Relaxed structures: Fr2NaGaCl5F

Shear strain was applied to Fr2NaGaCl5F between [110] and [001]. The strain is the decrease of the right angle between them, in hundredths of a radian. Indices refer to the conventional cell of the ordered crystal (I4mm). Only the atoms relaxed in the strained cells.

Fr2NaGaCl5F (I4mm), relaxed in r2SCAN+D3(BJ)-ATM:
{"group": "I4mm", "cell": {"a": 7.394, "c": 9.656}, "sites": [["Cl", "2a", 0, 0, 0.7298], ["Cl", "8c", 0.2314, 0.2314, 0.4878], ["F", "2a", 0, 0, 0.2941], ["Fr", "4b", 0, 0.5, 0.243], ["Ga", "2a", 0, 0, 0.4886], ["Na", "2a", 0, 0, 0.0503]]}

Fr2NaGaCl5F (I4mm), +1.8% shear strain between [110] and [001], relaxed in r2SCAN:
{"group": "Cm", "cell": {"a": 9.718, "b": 10.525, "c": 7.098, "beta": 132.16}, "sites": [["Cl", "2a", 0.2179, 0.5, 0.4615], ["Cl", "2a", 0.2258, 0.5, 0.9952], ["Cl", "2a", 0.2578, 0, 0.5394], ["Cl", "4b", 0.4871, 0.2306, 0.9989], ["F", "2a", 0.2975, 0, 0.0051], ["Fr", "4b", 0.4926, 0.2503, 0.499], ["Ga", "2a", 0.4891, 0, 0.0013], ["Na", "2a", 0.0523, 0, 0.0018]]}

Fr2NaGaCl5F (I4mm), +1.8% shear strain between [110] and [001], relaxed in PBEsol:
{"group": "Cm", "cell": {"a": 9.612, "b": 10.431, "c": 7.028, "beta": 132.1}, "sites": [["Cl", "2a", 0.2184, 0.5, 0.4623], ["Cl", "2a", 0.2286, 0.5, 0.9957], ["Cl", "2a", 0.2572, 0, 0.5382], ["Cl", "4b", 0.4872, 0.2311, 0.999], ["F", "2a", 0.2949, 0, 0.0051], ["Fr", "4b", 0.4931, 0.2503, 0.4992], ["Ga", "2a", 0.4893, 0, 0.0009], ["Na", "2a", 0.0509, 0, 0.0015]]}

Fr2NaGaCl5F (I4mm), +3.6% shear strain between [110] and [001], relaxed in r2SCAN:
{"group": "Cm", "cell": {"a": 9.719, "b": 10.525, "c": 7.034, "beta": 131.6}, "sites": [["Cl", "2a", 0.2167, 0.5, 0.4612], ["Cl", "2a", 0.2242, 0.5, 0.9922], ["Cl", "2a", 0.2591, 0, 0.5393], ["Cl", "4b", 0.487, 0.2307, 0.9983], ["F", "2a", 0.2997, 0, 0.0089], ["Fr", "4b", 0.4926, 0.2511, 0.4987], ["Ga", "2a", 0.4894, 0, 0.0019], ["Na", "2a", 0.0517, 0, 0.0024]]}

Fr2NaGaCl5F (I4mm), +3.6% shear strain between [110] and [001], relaxed in PBEsol:
{"group": "Cm", "cell": {"a": 9.613, "b": 10.431, "c": 6.965, "beta": 131.54}, "sites": [["Cl", "2a", 0.2171, 0.5, 0.4624], ["Cl", "2a", 0.2278, 0.5, 0.9931], ["Cl", "2a", 0.2591, 0, 0.5385], ["Cl", "4b", 0.4871, 0.2311, 0.9984], ["F", "2a", 0.2965, 0, 0.0085], ["Fr", "4b", 0.4931, 0.251, 0.499], ["Ga", "2a", 0.4897, 0, 0.0016], ["Na", "2a", 0.0493, 0, 0.001]]}

Fr2NaGaCl5F (I4mm), +5.4% shear strain between [110] and [001], relaxed in r2SCAN (doubtful: two programs disagree under PBEsol):
{"group": "Cm", "cell": {"a": 9.721, "b": 10.525, "c": 6.97, "beta": 131.04}, "sites": [["Cl", "2a", 0.216, 0.5, 0.4614], ["Cl", "2a", 0.2222, 0.5, 0.9881], ["Cl", "2a", 0.2601, 0, 0.5397], ["Cl", "4b", 0.4865, 0.2309, 0.9973], ["F", "2a", 0.3017, 0, 0.0133], ["Fr", "4b", 0.4923, 0.2517, 0.4981], ["Ga", "2a", 0.49, 0, 0.003], ["Na", "2a", 0.0525, 0, 0.0038]]}

Fr2NaGaCl5F (I4mm), +5.4% shear strain between [110] and [001], relaxed in PBEsol (doubtful: two programs disagree under PBEsol):
{"group": "Cm", "cell": {"a": 9.615, "b": 10.431, "c": 6.901, "beta": 130.98}, "sites": [["Cl", "2a", 0.2165, 0.5, 0.4625], ["Cl", "2a", 0.2257, 0.5, 0.9891], ["Cl", "2a", 0.2599, 0, 0.5388], ["Cl", "4b", 0.4865, 0.2312, 0.9974], ["F", "2a", 0.299, 0, 0.0133], ["Fr", "4b", 0.4928, 0.2514, 0.4984], ["Ga", "2a", 0.4901, 0, 0.0024], ["Na", "2a", 0.0503, 0, 0.0022]]}

Fr2NaGaCl5F (I4mm), +5.4% shear strain between [110] and [001], relaxed in r2SCAN+D3(BJ)-ATM:
{"group": "Cm", "cell": {"a": 9.665, "b": 10.45, "c": 6.925, "beta": 131.08}, "sites": [["Cl", "2a", 0.2415, 0.5, 0.4623], ["Cl", "2a", 0.2767, 0, 0.0124], ["Cl", "2a", 0.2828, 0, 0.5369], ["Cl", "4b", 0.0137, 0.2682, 0.0028], ["F", "2a", 0.1987, 0.5, 0.9855], ["Fr", "4b", 0.0083, 0.2484, 0.5024], ["Ga", "2a", 0.0097, 0.5, 0.997], ["Na", "2a", 0.4466, 0.5, 0.9956]]}
